Relaxed structures from a DFT study of Bi at the Σ3 (111)[1-10] symmetric tilt grain boundary in fcc Cu

They can include metastable forms and reference structures, such as a clean host or a free molecule. Learned potentials proposed many of the starting structures, and made any amorphous part.

A periodic cell (1 Bi and 143 Cu atoms), relaxed in r2SCAN with the first 12 atoms held:
144
Lattice="7.5851 -4.3793 0 7.5851 4.3793 0 0 0 24.7719" pbc="T T T"
Cu 5.057 -2.19 0
Cu 7.585 -2.19 0
Cu 10.113 -2.19 0
Cu 1.264 0 0
Cu 3.793 0 0
Cu 6.321 0 0
Cu 8.849 0 0
Cu 11.378 0 0
Cu 13.906 0 0
Cu 5.057 2.19 0
Cu 7.585 2.19 0
Cu 10.113 2.19 0
Cu 6.313 -2.915 2.056
Cu 8.843 -2.916 2.054
Cu 2.522 -0.726 2.054
Cu 5.05 -0.725 2.057
Cu 7.579 -0.727 2.058
Cu 10.109 -0.727 2.058
Cu 12.636 -0.726 2.058
Cu 3.789 1.465 2.057
Cu 6.317 1.463 2.058
Cu 8.843 1.461 2.057
Cu 11.37 1.464 2.057
Cu 7.579 3.653 2.054
Cu 7.571 -3.641 4.101
Cu 3.778 -1.451 4.106
Cu 6.306 -1.451 4.111
Cu 8.838 -1.455 4.106
Cu 11.369 -1.452 4.112
Cu 2.518 0.738 4.101
Cu 5.048 0.739 4.112
Cu 7.574 0.734 4.112
Cu 10.101 0.733 4.112
Cu 12.627 0.739 4.111
Cu 6.311 2.927 4.106
Cu 8.837 2.925 4.101
Cu 1.246 0.011 6.144
Cu 5.028 -2.173 6.164
Cu 7.564 -2.179 6.156
Cu 10.1 -2.18 6.157
Cu 3.776 0.014 6.156
Cu 6.304 0.01 6.174
Cu 8.833 -0.002 6.165
Cu 11.361 0.01 6.174
Cu 13.887 0.014 6.156
Cu 5.051 2.206 6.165
Cu 7.571 2.197 6.157
Cu 10.093 2.198 6.156
Cu 6.273 -2.891 8.197
Cu 8.827 -2.903 8.194
Cu 2.507 -0.717 8.193
Cu 5.026 -0.707 8.23
Cu 7.558 -0.729 8.231
Cu 10.096 -0.73 8.231
Cu 12.629 -0.706 8.231
Cu 8.827 1.443 8.198
Cu 3.797 1.488 8.198
Cu 6.313 1.476 8.231
Cu 11.343 1.476 8.23
Cu 7.56 3.662 8.194
Cu 7.496 -3.598 10.185
Cu 2.563 0.782 10.185
Cu 8.822 2.864 10.185
Cu 3.759 -1.44 10.293
Cu 6.271 -1.434 10.29
Cu 8.822 -1.449 10.295
Cu 11.373 -1.433 10.291
Cu 7.561 0.721 10.291
Cu 10.086 0.721 10.29
Cu 5.051 0.759 10.29
Cu 12.595 0.761 10.29
Cu 6.299 2.939 10.295
Cu 5.015 -2.165 12.386
Cu 7.485 -2.08 12.386
Cu 10.151 -2.079 12.387
Bi 1.234 0.018 12.385
Cu 3.875 0.03 12.387
Cu 6.29 0.017 12.387
Cu 8.819 0.006 12.387
Cu 11.348 0.019 12.387
Cu 13.761 0.033 12.386
Cu 7.509 2.103 12.387
Cu 10.129 2.104 12.387
Cu 5.037 2.214 12.386
Cu 8.822 -1.452 14.479
Cu 3.762 -1.442 14.478
Cu 6.271 -1.434 14.483
Cu 11.374 -1.433 14.482
Cu 7.561 0.72 14.482
Cu 10.086 0.72 14.482
Cu 5.052 0.759 14.482
Cu 12.595 0.76 14.483
Cu 6.301 2.939 14.479
Cu 7.498 -3.599 14.588
Cu 2.565 0.78 14.586
Cu 8.825 2.863 14.586
Cu 5.026 -0.707 16.542
Cu 7.558 -0.73 16.542
Cu 10.096 -0.731 16.542
Cu 12.629 -0.706 16.542
Cu 6.313 1.476 16.542
Cu 11.343 1.475 16.542
Cu 6.274 -2.893 16.575
Cu 8.829 -2.905 16.579
Cu 2.509 -0.719 16.578
Cu 8.827 1.441 16.574
Cu 3.798 1.488 16.574
Cu 7.563 3.66 16.579
Cu 5.028 -2.173 18.607
Cu 7.565 -2.181 18.617
Cu 10.101 -2.18 18.616
Cu 1.248 0.009 18.628
Cu 3.776 0.015 18.616
Cu 6.303 0.011 18.598
Cu 8.831 -0.002 18.607
Cu 11.36 0.01 18.598
Cu 13.888 0.013 18.617
Cu 5.05 2.207 18.607
Cu 7.57 2.196 18.616
Cu 10.093 2.196 18.616
Cu 7.572 -3.642 20.671
Cu 3.778 -1.451 20.665
Cu 6.306 -1.451 20.661
Cu 8.837 -1.454 20.666
Cu 11.368 -1.451 20.661
Cu 2.518 0.739 20.671
Cu 5.047 0.74 20.66
Cu 7.572 0.734 20.661
Cu 10.1 0.733 20.66
Cu 12.627 0.739 20.661
Cu 6.31 2.927 20.666
Cu 8.836 2.925 20.671
Cu 6.312 -2.915 22.715
Cu 8.843 -2.915 22.718
Cu 2.521 -0.726 22.718
Cu 5.049 -0.724 22.714
Cu 7.579 -0.726 22.715
Cu 10.108 -0.727 22.715
Cu 12.636 -0.726 22.715
Cu 3.788 1.466 22.715
Cu 6.315 1.463 22.715
Cu 8.842 1.461 22.715
Cu 11.369 1.463 22.714
Cu 7.578 3.653 22.718

A periodic cell (1 Bi and 143 Cu atoms), relaxed in r2SCAN with the first 12 atoms held:
144
Lattice="7.5851 -4.3793 0 7.5851 4.3793 0 0 0 24.7719" pbc="T T T"
Cu 5.057 -2.19 0
Cu 7.585 -2.19 0
Cu 10.113 -2.19 0
Cu 1.264 0 0
Cu 3.793 0 0
Cu 6.321 0 0
Cu 8.849 0 0
Cu 11.378 0 0
Cu 13.906 0 0
Cu 5.057 2.19 0
Cu 7.585 2.19 0
Cu 10.113 2.19 0
Cu 6.312 -2.915 2.059
Cu 8.842 -2.915 2.051
Cu 2.523 -0.728 2.052
Cu 5.049 -0.725 2.055
Cu 7.576 -0.725 2.059
Cu 10.108 -0.729 2.055
Cu 12.64 -0.726 2.06
Cu 3.789 1.464 2.052
Cu 6.318 1.465 2.061
Cu 8.845 1.46 2.06
Cu 11.372 1.459 2.06
Cu 7.582 3.653 2.055
Cu 7.57 -3.638 4.104
Cu 3.777 -1.455 4.104
Cu 8.832 -1.452 4.104
Cu 11.369 -1.453 4.104
Cu 6.297 -1.446 4.111
Cu 2.515 0.738 4.092
Cu 5.045 0.741 4.104
Cu 7.573 0.737 4.121
Cu 10.101 0.724 4.113
Cu 12.629 0.737 4.121
Cu 6.32 2.933 4.113
Cu 8.839 2.923 4.104
Cu 7.54 -2.163 6.146
Cu 10.094 -2.175 6.141
Cu 1.242 0.01 6.141
Cu 3.775 0.01 6.14
Cu 5.064 2.216 6.146
Cu 10.095 2.17 6.146
Cu 5.025 -2.177 6.178
Cu 6.294 0.021 6.178
Cu 8.825 -0.001 6.179
Cu 11.364 -0.002 6.179
Cu 13.895 0.022 6.179
Cu 7.58 2.203 6.179
Cu 8.764 -2.87 8.133
Cu 2.506 -0.789 8.133
Cu 3.833 1.509 8.133
Cu 6.279 -2.893 8.241
Cu 5.03 -0.715 8.238
Cu 7.541 -0.707 8.241
Cu 10.091 -0.721 8.24
Cu 12.641 -0.707 8.242
Cu 8.829 1.449 8.242
Cu 11.355 1.448 8.241
Cu 6.32 1.485 8.241
Cu 7.566 3.664 8.24
Cu 7.445 -3.631 10.331
Cu 3.823 -1.544 10.331
Cu 6.293 -1.443 10.332
Cu 8.763 -1.348 10.331
Cu 11.411 -1.347 10.331
Bi 2.503 0.745 10.329
Cu 5.145 0.746 10.331
Cu 7.559 0.744 10.331
Cu 10.087 0.742 10.332
Cu 12.616 0.745 10.331
Cu 8.768 2.835 10.331
Cu 6.297 2.936 10.332
Cu 5.045 -2.184 12.427
Cu 7.557 -2.173 12.432
Cu 6.31 0.007 12.427
Cu 8.818 0.036 12.427
Cu 11.351 0.037 12.427
Cu 13.859 0.009 12.427
Cu 5.03 2.206 12.431
Cu 7.54 2.195 12.427
Cu 10.086 2.205 12.431
Cu 10.086 -2.102 12.526
Cu 1.175 -0.02 12.526
Cu 3.827 -0.02 12.526
Cu 7.549 -3.625 14.515
Cu 3.767 -1.464 14.514
Cu 6.288 -1.441 14.499
Cu 8.81 -1.44 14.515
Cu 11.371 -1.44 14.514
Cu 2.505 0.743 14.519
Cu 7.561 0.744 14.499
Cu 10.09 0.732 14.498
Cu 12.618 0.743 14.499
Cu 5.048 0.754 14.514
Cu 6.307 2.939 14.498
Cu 8.828 2.915 14.514
Cu 6.3 -2.905 16.558
Cu 8.832 -2.909 16.564
Cu 2.511 -0.722 16.563
Cu 5.035 -0.717 16.559
Cu 7.562 -0.719 16.558
Cu 10.096 -0.724 16.559
Cu 12.629 -0.718 16.558
Cu 3.777 1.471 16.563
Cu 6.307 1.475 16.558
Cu 8.833 1.464 16.558
Cu 11.357 1.464 16.558
Cu 7.572 3.661 16.559
Cu 5.04 -2.181 18.61
Cu 7.57 -2.181 18.613
Cu 10.099 -2.182 18.615
Cu 1.251 0.008 18.615
Cu 3.777 0.009 18.615
Cu 6.305 0.01 18.61
Cu 8.835 0.007 18.61
Cu 11.363 0.007 18.61
Cu 13.892 0.008 18.61
Cu 5.043 2.2 18.613
Cu 7.571 2.199 18.61
Cu 10.098 2.197 18.613
Cu 7.573 -3.643 20.665
Cu 3.78 -1.453 20.665
Cu 6.308 -1.452 20.664
Cu 8.838 -1.453 20.665
Cu 11.366 -1.452 20.665
Cu 2.516 0.737 20.668
Cu 5.045 0.737 20.665
Cu 7.574 0.738 20.663
Cu 10.102 0.736 20.664
Cu 12.629 0.735 20.663
Cu 6.309 2.926 20.664
Cu 8.836 2.926 20.665
Cu 6.314 -2.917 22.715
Cu 8.842 -2.915 22.716
Cu 2.522 -0.727 22.716
Cu 5.05 -0.726 22.716
Cu 7.579 -0.725 22.715
Cu 10.108 -0.726 22.716
Cu 12.636 -0.727 22.715
Cu 3.786 1.464 22.716
Cu 6.315 1.464 22.715
Cu 8.844 1.464 22.716
Cu 11.371 1.463 22.715
Cu 7.579 3.652 22.716

A slab (1 Bi and 143 Cu atoms), relaxed in r2SCAN with the first 12 atoms held:
144
Lattice="7.5851 -4.3793 0 7.5851 4.3793 0 0 0 35.64" pbc="T T F"
Cu 5.057 -2.19 18.85
Cu 7.586 -2.19 18.85
Cu 10.114 -2.19 18.85
Cu 1.265 0 18.85
Cu 3.793 0 18.85
Cu 6.322 0 18.85
Cu 8.85 0 18.85
Cu 11.378 0 18.85
Cu 13.907 0 18.85
Cu 5.057 2.189 18.85
Cu 7.586 2.189 18.85
Cu 10.114 2.189 18.85
Bi 1.264 -0.001 5.48
Cu 5.059 -2.191 6.502
Cu 7.571 -2.159 6.479
Cu 10.129 -2.16 6.48
Cu 3.827 -0.002 6.48
Cu 6.322 0 6.498
Cu 8.85 0.002 6.503
Cu 11.378 -0.001 6.498
Cu 13.872 -0.003 6.479
Cu 5.055 2.188 6.503
Cu 7.567 2.162 6.481
Cu 10.133 2.161 6.48
Cu 7.606 -3.661 8.496
Cu 3.793 -1.46 8.534
Cu 6.328 -1.465 8.533
Cu 8.851 -1.462 8.533
Cu 11.373 -1.464 8.532
Cu 2.512 0.718 8.498
Cu 5.051 0.726 8.533
Cu 7.586 0.736 8.532
Cu 10.114 0.736 8.532
Cu 12.65 0.726 8.533
Cu 6.324 2.92 8.533
Cu 8.851 2.94 8.497
Cu 6.333 -2.927 10.574
Cu 8.853 -2.924 10.578
Cu 2.53 -0.731 10.579
Cu 5.066 -0.734 10.587
Cu 7.589 -0.727 10.587
Cu 10.117 -0.729 10.588
Cu 12.642 -0.735 10.587
Cu 3.789 1.453 10.577
Cu 6.322 1.456 10.588
Cu 8.853 1.466 10.577
Cu 11.386 1.454 10.587
Cu 7.591 3.648 10.578
Cu 5.061 -2.192 12.644
Cu 7.587 -2.19 12.647
Cu 10.112 -2.191 12.647
Cu 1.264 0 12.65
Cu 3.791 -0.002 12.648
Cu 8.85 0.005 12.644
Cu 13.907 -0.001 12.647
Cu 5.053 2.187 12.644
Cu 7.585 2.192 12.647
Cu 10.114 2.192 12.648
Cu 6.321 0 12.654
Cu 11.378 0 12.654
Cu 7.584 -3.649 14.716
Cu 3.794 -1.46 14.715
Cu 6.32 -1.46 14.715
Cu 8.849 -1.458 14.713
Cu 11.378 -1.461 14.714
Cu 2.529 0.73 14.716
Cu 5.056 0.732 14.714
Cu 7.587 0.731 14.714
Cu 10.112 0.729 14.714
Cu 12.641 0.73 14.715
Cu 6.319 2.919 14.713
Cu 8.849 2.919 14.716
Cu 6.318 -2.918 16.779
Cu 8.848 -2.918 16.778
Cu 2.527 -0.729 16.779
Cu 5.055 -0.728 16.779
Cu 7.583 -0.729 16.779
Cu 10.113 -0.729 16.779
Cu 12.641 -0.728 16.779
Cu 3.792 1.461 16.781
Cu 6.32 1.46 16.779
Cu 8.848 1.46 16.781
Cu 11.375 1.46 16.778
Cu 7.583 3.65 16.779
Cu 6.322 -2.92 20.92
Cu 8.852 -2.92 20.919
Cu 2.53 -0.731 20.919
Cu 5.059 -0.73 20.92
Cu 7.587 -0.731 20.921
Cu 10.115 -0.731 20.921
Cu 12.644 -0.731 20.92
Cu 3.795 1.46 20.921
Cu 6.323 1.459 20.921
Cu 8.851 1.458 20.921
Cu 11.38 1.459 20.921
Cu 7.587 3.648 20.919
Cu 7.588 -3.65 22.985
Cu 3.795 -1.46 22.986
Cu 6.324 -1.461 22.986
Cu 8.852 -1.461 22.986
Cu 11.381 -1.46 22.986
Cu 2.531 0.729 22.985
Cu 5.06 0.729 22.986
Cu 7.588 0.729 22.986
Cu 10.117 0.729 22.986
Cu 12.645 0.729 22.986
Cu 6.325 2.919 22.986
Cu 8.852 2.919 22.985
Cu 5.059 -2.19 25.051
Cu 7.588 -2.19 25.052
Cu 10.116 -2.19 25.051
Cu 1.267 0 25.05
Cu 3.795 0 25.051
Cu 6.323 0 25.052
Cu 8.851 -0.001 25.051
Cu 11.38 0 25.052
Cu 13.909 0 25.052
Cu 5.059 2.19 25.051
Cu 7.588 2.19 25.051
Cu 10.116 2.189 25.051
Cu 6.321 -2.918 27.111
Cu 8.85 -2.919 27.111
Cu 2.529 -0.729 27.111
Cu 5.057 -0.729 27.111
Cu 7.585 -0.729 27.111
Cu 10.114 -0.729 27.111
Cu 12.643 -0.728 27.111
Cu 3.793 1.461 27.11
Cu 6.322 1.461 27.111
Cu 8.85 1.461 27.11
Cu 11.378 1.461 27.111
Cu 7.586 3.651 27.111
Cu 7.588 -3.65 29.154
Cu 3.795 -1.46 29.154
Cu 6.324 -1.46 29.153
Cu 8.852 -1.46 29.153
Cu 11.38 -1.46 29.152
Cu 2.531 0.73 29.153
Cu 5.06 0.73 29.152
Cu 7.588 0.73 29.152
Cu 10.116 0.73 29.152
Cu 12.645 0.73 29.153
Cu 6.324 2.919 29.153
Cu 8.852 2.919 29.153

A slab (1 Bi and 144 Cu atoms), relaxed in r2SCAN with the first 12 atoms held:
145
Lattice="7.5851 -4.3793 0 7.5851 4.3793 0 0 0 35.64" pbc="T T F"
Cu 5.057 -2.19 18.85
Cu 7.586 -2.19 18.85
Cu 10.114 -2.19 18.85
Cu 1.265 0 18.85
Cu 3.793 0 18.85
Cu 6.322 0 18.85
Cu 8.85 0 18.85
Cu 11.378 0 18.85
Cu 13.907 0 18.85
Cu 5.057 2.189 18.85
Cu 7.586 2.189 18.85
Cu 10.114 2.189 18.85
Cu 5.06 -2.189 6.482
Cu 7.588 -2.189 6.482
Cu 10.117 -2.189 6.482
Cu 1.267 0.001 6.482
Cu 3.795 0.001 6.482
Cu 6.324 0.001 6.482
Cu 8.852 0 6.483
Cu 11.381 0.001 6.484
Cu 13.909 0.001 6.483
Cu 5.059 2.19 6.483
Cu 7.588 2.19 6.484
Cu 10.117 2.191 6.483
Cu 7.587 -3.648 8.525
Cu 3.794 -1.458 8.524
Cu 6.323 -1.459 8.524
Cu 8.851 -1.459 8.525
Cu 11.379 -1.458 8.525
Cu 2.53 0.731 8.525
Cu 5.059 0.731 8.524
Cu 7.587 0.731 8.525
Cu 10.115 0.731 8.525
Cu 12.644 0.732 8.525
Cu 6.323 2.921 8.525
Cu 8.851 2.921 8.525
Cu 6.325 -2.92 10.583
Cu 8.854 -2.92 10.584
Cu 2.533 -0.731 10.583
Cu 5.061 -0.731 10.583
Cu 7.59 -0.73 10.583
Cu 10.118 -0.73 10.584
Cu 12.646 -0.73 10.584
Cu 3.797 1.459 10.583
Cu 6.325 1.46 10.584
Cu 8.854 1.459 10.584
Cu 11.382 1.459 10.584
Cu 7.59 3.649 10.584
Cu 5.06 -2.19 12.649
Cu 7.588 -2.19 12.649
Cu 10.117 -2.19 12.649
Cu 1.268 0 12.649
Cu 3.796 0 12.648
Cu 6.324 0 12.649
Cu 8.852 0 12.648
Cu 11.381 0 12.649
Cu 13.909 0 12.648
Cu 5.06 2.189 12.649
Cu 7.588 2.19 12.649
Cu 10.117 2.19 12.649
Cu 7.586 -3.649 14.715
Cu 3.793 -1.459 14.715
Cu 6.322 -1.459 14.716
Cu 8.85 -1.459 14.715
Cu 11.379 -1.458 14.716
Cu 2.529 0.731 14.714
Cu 5.057 0.731 14.715
Cu 7.586 0.731 14.715
Cu 10.114 0.731 14.715
Cu 12.643 0.73 14.715
Cu 6.321 2.921 14.715
Cu 8.85 2.92 14.716
Cu 6.32 -2.919 16.779
Cu 8.848 -2.918 16.778
Cu 2.527 -0.728 16.779
Cu 5.055 -0.728 16.78
Cu 7.585 -0.729 16.779
Cu 10.113 -0.729 16.78
Cu 12.641 -0.729 16.781
Cu 3.791 1.461 16.779
Cu 6.32 1.461 16.779
Cu 8.849 1.461 16.781
Cu 11.377 1.461 16.779
Cu 7.584 3.651 16.78
Cu 6.324 -2.919 20.919
Cu 8.851 -2.92 20.924
Cu 2.529 -0.73 20.918
Cu 5.058 -0.73 20.92
Cu 7.587 -0.731 20.919
Cu 10.116 -0.732 20.919
Cu 12.645 -0.73 20.923
Cu 3.794 1.461 20.918
Cu 6.323 1.46 20.919
Cu 8.852 1.459 20.923
Cu 11.38 1.459 20.919
Cu 7.589 3.65 20.919
Cu 7.586 -3.65 22.986
Cu 3.792 -1.46 22.982
Cu 6.32 -1.458 22.988
Cu 8.852 -1.458 22.986
Cu 11.383 -1.459 22.989
Cu 2.533 0.729 22.986
Cu 5.058 0.733 22.982
Cu 7.585 0.726 22.984
Cu 10.119 0.727 22.984
Cu 12.646 0.734 22.984
Cu 6.328 2.918 22.984
Cu 8.852 2.917 22.989
Cu 7.585 -2.188 25.044
Cu 10.12 -2.188 25.043
Cu 1.268 -0.003 25.043
Cu 8.853 0.004 25.05
Cu 5.053 -2.187 25.055
Cu 3.8 -0.002 25.05
Cu 6.319 0.005 25.054
Cu 11.387 0.003 25.053
Cu 13.906 -0.002 25.05
Cu 5.067 2.193 25.054
Cu 7.59 2.184 25.054
Cu 10.118 2.182 25.053
Cu 6.322 -2.919 27.103
Cu 8.851 -2.918 27.098
Cu 2.531 -0.729 27.101
Cu 5.066 -0.733 27.129
Cu 7.587 -0.727 27.102
Cu 10.114 -0.727 27.103
Cu 12.635 -0.733 27.131
Cu 3.795 1.461 27.102
Cu 6.322 1.462 27.117
Cu 8.851 1.47 27.131
Cu 11.379 1.461 27.117
Cu 7.585 3.652 27.104
Cu 8.85 -1.391 29.148
Cu 2.589 0.697 29.147
Cu 7.53 -3.68 29.152
Cu 3.813 -1.471 29.157
Cu 6.338 -1.467 29.192
Cu 11.364 -1.469 29.193
Cu 5.079 0.722 29.157
Cu 12.625 0.721 29.158
Cu 7.586 0.753 29.157
Cu 10.118 0.752 29.158
Cu 6.306 2.909 29.158
Cu 8.852 2.939 29.192
Bi 8.86 -2.913 31.26

A slab (1 Bi and 144 Cu atoms), relaxed in r2SCAN with the first 12 atoms held:
145
Lattice="7.5851 -4.3793 0 7.5851 4.3793 0 0 0 35.64" pbc="T T F"
Cu 5.057 -2.19 18.85
Cu 7.586 -2.19 18.85
Cu 10.114 -2.19 18.85
Cu 1.265 0 18.85
Cu 3.793 0 18.85
Cu 6.322 0 18.85
Cu 8.85 0 18.85
Cu 11.378 0 18.85
Cu 13.907 0 18.85
Cu 5.057 2.189 18.85
Cu 7.586 2.189 18.85
Cu 10.114 2.189 18.85
Cu 5.053 -2.187 6.48
Cu 7.582 -2.187 6.481
Cu 10.11 -2.187 6.482
Cu 1.261 0.002 6.479
Cu 3.789 0.002 6.481
Cu 6.317 0.002 6.482
Cu 8.846 0.003 6.482
Cu 11.374 0.003 6.482
Cu 13.903 0.003 6.481
Cu 5.053 2.192 6.482
Cu 7.582 2.192 6.482
Cu 10.11 2.193 6.481
Cu 7.581 -3.647 8.523
Cu 3.788 -1.457 8.523
Cu 6.317 -1.457 8.523
Cu 8.845 -1.456 8.524
Cu 11.373 -1.456 8.523
Cu 2.524 0.733 8.523
Cu 5.052 0.733 8.523
Cu 7.58 0.733 8.523
Cu 10.109 0.733 8.523
Cu 12.638 0.733 8.523
Cu 6.316 2.923 8.524
Cu 8.845 2.923 8.523
Cu 6.321 -2.919 10.582
Cu 8.848 -2.918 10.582
Cu 2.528 -0.729 10.582
Cu 5.056 -0.728 10.582
Cu 7.583 -0.728 10.583
Cu 10.113 -0.729 10.583
Cu 12.64 -0.728 10.583
Cu 3.791 1.461 10.582
Cu 6.32 1.461 10.583
Cu 8.848 1.462 10.582
Cu 11.376 1.46 10.582
Cu 7.584 3.65 10.582
Cu 5.056 -2.189 12.646
Cu 7.584 -2.188 12.648
Cu 10.112 -2.188 12.648
Cu 1.263 0.001 12.646
Cu 3.791 0.001 12.648
Cu 6.32 0.001 12.65
Cu 8.848 0.002 12.647
Cu 11.377 0.001 12.65
Cu 13.905 0.001 12.648
Cu 5.055 2.191 12.647
Cu 7.584 2.191 12.648
Cu 10.113 2.191 12.648
Cu 7.583 -3.648 14.714
Cu 3.791 -1.458 14.715
Cu 6.319 -1.458 14.715
Cu 8.847 -1.457 14.714
Cu 11.375 -1.459 14.715
Cu 2.526 0.732 14.713
Cu 5.054 0.733 14.715
Cu 7.583 0.732 14.715
Cu 10.11 0.732 14.715
Cu 12.64 0.732 14.715
Cu 6.318 2.921 14.715
Cu 8.847 2.921 14.714
Cu 6.319 -2.918 16.78
Cu 8.847 -2.918 16.778
Cu 2.526 -0.728 16.778
Cu 5.055 -0.728 16.779
Cu 7.582 -0.728 16.78
Cu 10.111 -0.728 16.78
Cu 12.639 -0.728 16.78
Cu 3.79 1.461 16.78
Cu 6.319 1.461 16.78
Cu 8.847 1.462 16.78
Cu 11.375 1.461 16.779
Cu 7.582 3.651 16.778
Cu 6.321 -2.919 20.92
Cu 8.851 -2.92 20.919
Cu 2.529 -0.73 20.919
Cu 5.058 -0.731 20.92
Cu 7.587 -0.73 20.921
Cu 10.113 -0.73 20.921
Cu 12.643 -0.731 20.921
Cu 3.795 1.46 20.921
Cu 6.321 1.46 20.921
Cu 8.85 1.458 20.921
Cu 11.379 1.459 20.92
Cu 7.587 3.649 20.919
Cu 7.583 -3.648 22.983
Cu 3.791 -1.459 22.984
Cu 6.32 -1.458 22.987
Cu 8.85 -1.462 22.985
Cu 11.38 -1.457 22.988
Cu 2.532 0.732 22.983
Cu 5.06 0.729 22.988
Cu 7.584 0.728 22.988
Cu 10.116 0.728 22.988
Cu 12.64 0.73 22.987
Cu 6.324 2.921 22.984
Cu 8.85 2.916 22.983
Cu 7.583 -2.187 25.048
Cu 10.118 -2.187 25.048
Cu 1.265 0 25.031
Cu 3.798 0.002 25.049
Cu 13.903 0.001 25.048
Cu 7.586 2.185 25.048
Cu 10.115 2.185 25.049
Cu 5.051 -2.186 25.05
Cu 6.322 0 25.072
Cu 8.851 -0.008 25.05
Cu 11.379 0 25.072
Cu 5.065 2.193 25.05
Cu 6.31 -2.913 27.097
Cu 8.849 -2.926 27.097
Cu 2.52 -0.724 27.098
Cu 5.04 -0.725 27.128
Cu 7.588 -0.744 27.129
Cu 10.108 -0.743 27.129
Cu 12.656 -0.725 27.129
Cu 3.8 1.467 27.1
Cu 6.33 1.472 27.129
Cu 8.847 1.451 27.1
Cu 11.365 1.473 27.128
Cu 7.591 3.654 27.097
Cu 7.518 -3.61 29.135
Cu 2.593 0.768 29.14
Cu 8.849 2.846 29.141
Cu 8.849 -1.486 29.201
Cu 3.77 -1.446 29.199
Cu 6.294 -1.446 29.16
Cu 11.404 -1.447 29.161
Cu 5.081 0.747 29.16
Cu 7.588 0.702 29.161
Cu 10.111 0.702 29.16
Cu 12.617 0.747 29.16
Cu 6.344 2.934 29.201
Bi 1.256 0.007 31.241
